Relaxed crystal structures

LaCo3Ga2 (P6/mmm), relaxed in r2SCAN:
{"group": "P6/mmm", "cell": {"a": 8.993, "c": 3.995}, "sites": [["La", "1a", 0, 0, 0], ["La", "2d", "1/3", "2/3", 0.5], ["Co", "3f", 0.5, 0, 0], ["Co", "6l", 0.1804, 0.3608, 0], ["Ga", "6k", 0.3066, 0, 0.5]]}

YCo12B6 (R-3m), relaxed in r2SCAN:
{"group": "R-3m", "cell": {"a": 9.342, "c": 7.358}, "sites": [["Y", "3a", 0, 0, 0], ["Co", "18g", 0.3674, 0, 0.5], ["Co", "18h", 0.0907, 0.9093, 0.3671], ["B", "18h", 0.1493, 0.8507, 0.6199]]}

Y2Co17 (R-3m), relaxed in r2SCAN:
{"group": "R-3m", "cell": {"a": 8.266, "c": 12.099}, "sites": [["Y", "6c", 0, 0, 0.3437], ["Co", "6c", 0, 0, 0.0943], ["Co", "9d", 0.5, 0, 0.5], ["Co", "18f", 0.2904, 0, 0], ["Co", "18h", 0.1653, 0.8347, 0.1774]]}

Mo6Co7 (R-3m), relaxed in r2SCAN:
{"group": "R-3m", "cell": {"a": 4.756, "c": 25.549}, "sites": [["Mo", "6c", 0, 0, 0.1666], ["Mo", "6c", 0, 0, 0.3479], ["Mo", "6c", 0, 0, 0.4529], ["Co", "3a", 0, 0, 0], ["Co", "18h", 0.1681, 0.8319, 0.9243]]}
